Relaxed structures from a DFT study of BH adsorbed on Ru(0001)

They can include metastable forms and reference structures, such as a clean host or a free molecule. Learned potentials proposed many of the starting structures, and made any amorphous part.

A slab (BHRu64), relaxed in rev-vdW-DF2 with the first 32 atoms held:
66
Lattice="10.8425 0 0 -5.4212 9.3898 0 0 0 22.5" pbc="T T F"
Ru 0 1.565 6
Ru 2.711 1.565 6
Ru 5.421 1.565 6
Ru 8.132 1.565 6
Ru -1.355 3.912 6
Ru 1.355 3.912 6
Ru 4.066 3.912 6
Ru 6.777 3.912 6
Ru -2.711 6.26 6
Ru 0 6.26 6
Ru 2.711 6.26 6
Ru 5.421 6.26 6
Ru -4.066 8.607 6
Ru -1.355 8.607 6
Ru 1.355 8.607 6
Ru 4.066 8.607 6
Ru 1.355 0.783 8.138
Ru 4.066 0.783 8.138
Ru 6.777 0.783 8.138
Ru 9.487 0.783 8.138
Ru 0 3.13 8.138
Ru 2.711 3.13 8.138
Ru 5.421 3.13 8.138
Ru 8.132 3.13 8.138
Ru -1.355 5.477 8.138
Ru 1.355 5.477 8.138
Ru 4.066 5.477 8.138
Ru 6.777 5.477 8.138
Ru -2.711 7.825 8.138
Ru 0 7.825 8.138
Ru 2.711 7.825 8.138
Ru 5.421 7.825 8.138
Ru 0.008 1.561 10.264
Ru 2.717 1.554 10.275
Ru 5.428 1.559 10.265
Ru 8.138 1.56 10.27
Ru -1.348 3.91 10.27
Ru 1.368 3.911 10.268
Ru 4.064 3.91 10.27
Ru 6.782 3.909 10.268
Ru -2.703 6.257 10.265
Ru 0.013 6.26 10.268
Ru 2.717 6.256 10.271
Ru 5.422 6.263 10.27
Ru -4.053 8.607 10.275
Ru -1.355 8.607 10.275
Ru 1.362 8.597 10.268
Ru 4.073 8.597 10.268
Ru 1.35 0.786 12.331
Ru 4.079 0.788 12.332
Ru 6.783 0.768 12.333
Ru 9.487 0.77 12.333
Ru 0.011 3.137 12.333
Ru 2.713 3.104 12.334
Ru 5.413 3.14 12.333
Ru 8.135 3.128 12.328
Ru -1.339 5.479 12.333
Ru 6.764 5.479 12.333
Ru -2.709 7.811 12.332
Ru -0.016 7.834 12.333
Ru 5.445 7.836 12.333
Ru 1.275 5.428 12.388
Ru 4.145 5.431 12.384
Ru 2.713 7.919 12.388
B 2.713 6.258 13.7
H 2.694 6.27 14.909

A slab (BHRu64), relaxed in rev-vdW-DF2 with the first 32 atoms held:
66
Lattice="10.8425 0 0 -5.4212 9.3898 0 0 0 22.5" pbc="T T F"
Ru 0 1.565 6
Ru 2.711 1.565 6
Ru 5.421 1.565 6
Ru 8.132 1.565 6
Ru -1.355 3.912 6
Ru 1.355 3.912 6
Ru 4.066 3.912 6
Ru 6.777 3.912 6
Ru -2.711 6.26 6
Ru 0 6.26 6
Ru 2.711 6.26 6
Ru 5.421 6.26 6
Ru -4.066 8.607 6
Ru -1.355 8.607 6
Ru 1.355 8.607 6
Ru 4.066 8.607 6
Ru 1.355 0.783 8.138
Ru 4.066 0.783 8.138
Ru 6.777 0.783 8.138
Ru 9.487 0.783 8.138
Ru 0 3.13 8.138
Ru 2.711 3.13 8.138
Ru 5.421 3.13 8.138
Ru 8.132 3.13 8.138
Ru -1.355 5.477 8.138
Ru 1.355 5.477 8.138
Ru 4.066 5.477 8.138
Ru 6.777 5.477 8.138
Ru -2.711 7.825 8.138
Ru 0 7.825 8.138
Ru 2.711 7.825 8.138
Ru 5.421 7.825 8.138
Ru 0.007 1.553 10.256
Ru 2.71 1.567 10.269
Ru 5.43 1.562 10.268
Ru 8.145 1.563 10.267
Ru -1.353 3.914 10.275
Ru 1.364 3.914 10.274
Ru 4.076 3.91 10.276
Ru 6.777 3.912 10.278
Ru 5.429 6.249 10.273
Ru -2.701 6.252 10.268
Ru 0.005 6.256 10.269
Ru 2.715 6.255 10.268
Ru -4.069 8.608 10.272
Ru -1.35 8.606 10.269
Ru 1.361 8.607 10.269
Ru 4.075 8.607 10.269
Ru 4.058 0.786 12.335
Ru 6.79 0.786 12.337
Ru 2.754 3.144 12.33
Ru 5.421 3.115 12.332
Ru 8.097 3.141 12.329
Ru -1.363 5.492 12.335
Ru 1.37 5.495 12.334
Ru 4.064 5.477 12.331
Ru 6.787 5.481 12.332
Ru -2.715 7.825 12.332
Ru 0.002 7.825 12.329
Ru 2.713 7.822 12.333
Ru 5.422 7.789 12.333
Ru 1.45 0.728 12.389
Ru 9.394 0.724 12.393
Ru 0.003 3.228 12.386
B 0.001 1.579 13.574
H 0.001 2.732 14.19
